Relaxed structures: Al0.3125Ga0.6875As0.6875P0.3125/In0.5Al0.5As0.25P0.75 on In0.5Al0.5As0.25P0.75(001)

Each layer is strained to the substrate's lattice, and an alloy is one quasirandom cell.

Bulk Al0.3125Ga0.6875As0.6875P0.3125, strained in its (001) plane (5 Al, 11 As, 11 Ga and 5 P atoms), relaxed in r2SCAN+rVV10:
32
Lattice="8.0964 0 0 0 8.0964 0 0 0 10.9214" pbc="T T T"
Ga 0 4.099 0.632
Al 8.09 8.046 0.645
Ga 4.046 4.05 0.655
Al 4.052 8.095 0.673
As 6.07 4.065 2.047
As 2.021 8.08 2.049
As 6.072 8.078 2.044
As 2.024 4.066 2.05
Ga 2.02 2.025 3.425
Ga 6.076 2.017 3.415
Al 2.073 6.075 3.477
Ga 6.027 6.079 3.466
As 4.055 2.018 4.817
As 8.089 2.018 4.813
P 4.058 6.078 4.818
As 8.089 6.078 4.808
Ga 4.095 4.098 6.158
Ga 8.051 4.051 6.181
Ga 4.054 8.046 6.192
Ga 8.091 8.092 6.214
As 2.025 4.062 7.51
P 6.074 4.061 7.513
P 2.023 8.08 7.508
P 6.074 8.085 7.514
Al 2.026 1.98 8.823
Ga 6.068 2.026 8.793
Al 6.118 6.072 8.832
Ga 1.982 6.113 8.869
As 4.054 2.015 10.2
As 8.088 2.017 10.205
As 4.058 6.082 10.197
P 8.088 6.082 10.2

Bulk In0.5Al0.5As0.25P0.75, strained in its (001) plane (8 Al, 4 As, 8 In and 12 P atoms), relaxed in r2SCAN+rVV10:
32
Lattice="8.0964 0 0 0 8.0964 0 0 0 11.4095" pbc="T T T"
Al 4.076 4.084 0.836
Al 8.063 4.085 0.755
In 8.054 8.054 0.766
Al 4.082 8.057 0.852
P 2.005 4.169 2.043
P 6.09 4.057 2.152
P 2.11 7.979 2.154
P 5.981 8.085 2.262
Al 6.087 2.046 3.482
In 2.021 2.058 3.49
Al 2.049 6.039 3.514
Al 6.054 6.046 3.514
P 8.094 6.08 4.747
P 7.984 2.012 4.86
P 4.059 5.97 4.859
As 4.171 2.12 4.982
In 8.019 4.085 6.303
In 8.059 8.057 6.341
Al 4.125 4.129 6.359
In 4.082 8.017 6.401
As 2.111 4.056 7.714
P 5.981 4.172 7.834
P 2 8.092 7.832
P 6.095 7.989 7.947
In 2.016 2.025 9.327
In 6.073 2.063 9.293
Al 6.092 6.046 9.292
In 2.008 6.073 9.338
P 7.978 5.96 10.716
P 8.085 2.128 10.831
As 4.17 6.076 10.816
As 4.054 2.017 10.94

A superlattice of the two layers (22 Al, 23 As, 16 Ga, 10 In and 25 P atoms), relaxed in r2SCAN:
96
Lattice="8.0964 0 0 0 8.0964 0 0 0 33.502" pbc="T T T"
Ga 4.051 4.111 0.64
Ga 8.077 4.08 0.61
Al 4.047 8.035 0.6
Al 8.082 8.073 0.588
As 2.016 4.07 2.02
As 6.066 4.083 2.042
As 2.02 8.075 1.993
As 6.063 8.061 1.997
Ga 2.028 2.02 3.387
Ga 6.062 2.008 3.378
Al 2.061 6.08 3.447
Ga 6.035 6.09 3.46
As 4.052 2.018 4.799
As 8.087 2.014 4.778
P 4.051 6.081 4.799
As 8.094 6.083 4.804
Ga 8.093 0.002 6.206
Ga 8.05 4.046 6.168
Ga 4.092 4.101 6.152
Ga 4.051 8.047 6.182
As 2.021 4.059 7.513
P 6.074 4.061 7.512
P 2.021 8.083 7.509
P 6.075 8.085 7.51
Al 2.024 1.976 8.833
Ga 6.071 2.022 8.8
Al 6.12 6.076 8.84
Ga 1.979 6.117 8.878
As 4.054 2.004 10.208
As 8.09 2.013 10.226
As 4.06 6.09 10.21
P 8.087 6.085 10.224
Al 4.058 0.001 11.631
Ga 4.046 4.045 11.573
Ga 0.003 4.098 11.582
Al 8.09 8.047 11.606
As 2.043 4.063 12.986
As 6.056 4.054 12.977
As 2.026 8.081 13.017
As 6.076 8.087 13.024
Ga 2.037 2.038 14.39
Ga 6.067 2.039 14.401
Al 2.094 6.06 14.432
Ga 6.011 6.054 14.411
As 8.09 5.972 15.718
As 4.049 2.022 15.833
As 0.007 2.113 15.779
P 4.066 6.068 15.811
Al 4.066 4.102 17.187
Al 8.086 4.077 17.234
Al 4.066 8.035 17.198
In 8.089 8.062 17.254
P 2.04 4.154 18.484
P 6.064 4.059 18.553
P 2.155 7.987 18.601
P 5.951 8.079 18.653
Al 6.069 2.039 19.891
In 2.053 2.055 19.947
Al 2.069 6.037 19.947
Al 6.042 6.048 19.931
P 8.093 6.079 21.165
P 7.979 2.01 21.27
P 4.067 5.968 21.308
As 4.192 2.118 21.442
In 8.017 4.08 22.734
Al 4.13 4.13 22.812
In 8.056 8.057 22.774
In 4.082 8.014 22.856
As 2.108 4.056 24.162
P 5.986 4.173 24.285
P 1.994 8.092 24.286
P 6.1 7.988 24.401
In 2.02 2.028 25.79
In 6.068 2.065 25.753
Al 6.092 6.045 25.75
In 2.012 6.071 25.801
P 7.975 5.954 27.174
P 8.082 2.136 27.293
As 4.174 6.078 27.293
As 4.056 2.018 27.42
Al 8.057 4.089 28.639
In 8.044 8.053 28.621
Al 4.078 4.087 28.736
Al 4.087 8.057 28.755
P 1.994 4.178 29.933
P 2.083 7.972 30.02
P 6.096 4.062 30.064
P 6.005 8.089 30.166
In 1.979 2.05 31.352
Al 6.111 2.051 31.403
Al 2.019 6.051 31.407
Al 6.069 6.051 31.436
P 0.001 6.07 32.741
P 4.037 6.052 32.741
As 4.129 2.043 32.824
P 8.004 2.032 32.834
